Relaxed point defects in ThSc8Si2S9 (C2/m)

Each is one defect in a periodic cell, named by the atoms that it adds and removes. Nearby atoms may have rearranged, and its site needn't be the most stable one. Unless it was free, the lattice is the bulk crystal's, which may come from another functional.

One interstitial He atom (HeS27Sc24Si6Th3), relaxed in r2SCAN with the lattice free:
61
Lattice="2.4362 0 -9.1492 -12.3853 5.6288 0.1813 -22.3344 22.5151 -8.7867" pbc="T T T"
Sc -26.058 24.382 -16.234
S -18.28 18.759 -15.725
Sc -22.936 22.51 -15.426
S -15.049 16.881 -15.09
Sc -19.6 20.633 -14.527
Si -24.335 20.635 -14.164
Sc -28.849 24.387 -13.675
S -21.097 18.758 -13.372
Sc -13.352 13.129 -13.065
Sc -25.737 22.51 -12.881
Si -17.861 16.881 -12.573
Sc -10.212 11.252 -12.402
Si -30.254 26.263 -12.399
Sc -22.594 20.638 -12.224
S -14.768 15.003 -11.826
S -27.153 24.388 -11.645
Sc -19.266 15.005 -11.32
Sc -19.266 18.758 -11.32
S -11.514 13.14 -11.209
S -23.913 22.51 -11.022
Sc -16.158 13.131 -10.504
Sc -16.15 16.881 -10.5
S -8.383 7.499 -10.416
S -20.768 16.881 -10.235
S -20.768 20.635 -10.234
He -13.078 11.252 -9.736
S -5.17 5.624 -9.585
S -17.557 15.007 -9.402
S -29.942 24.384 -9.221
Th -9.926 9.375 -8.976
Th -22.311 18.759 -8.795
S -2.328 3.737 -8.542
S -14.713 13.14 -8.361
S -27.087 22.51 -8.188
S -11.483 7.502 -7.544
S -11.453 11.252 -7.508
S -23.868 20.632 -7.363
Sc -16.105 11.252 -7.269
Sc -16.109 15.009 -7.266
S -8.341 5.624 -6.764
S -20.716 15.004 -6.575
Sc -12.985 9.375 -6.453
Sc -12.985 13.13 -6.453
S -5.1 3.746 -6.126
S -17.485 13.13 -5.945
Sc -9.651 7.501 -5.559
Si -2.001 1.87 -5.377
Sc -22.025 16.881 -5.369
Si -14.386 11.252 -5.196
Sc -6.523 5.624 -4.904
Sc -18.9 15.004 -4.707
S -11.148 5.624 -4.409
S -11.148 9.375 -4.404
Sc -3.403 3.747 -4.097
Si -7.92 7.5 -3.613
Sc -12.645 7.496 -3.256
S -17.233 11.252 -2.71
Sc -9.318 5.624 -2.353
S -13.951 9.365 -2.06
Sc -6.209 3.745 -1.536
Th -12.373 5.624 0.167
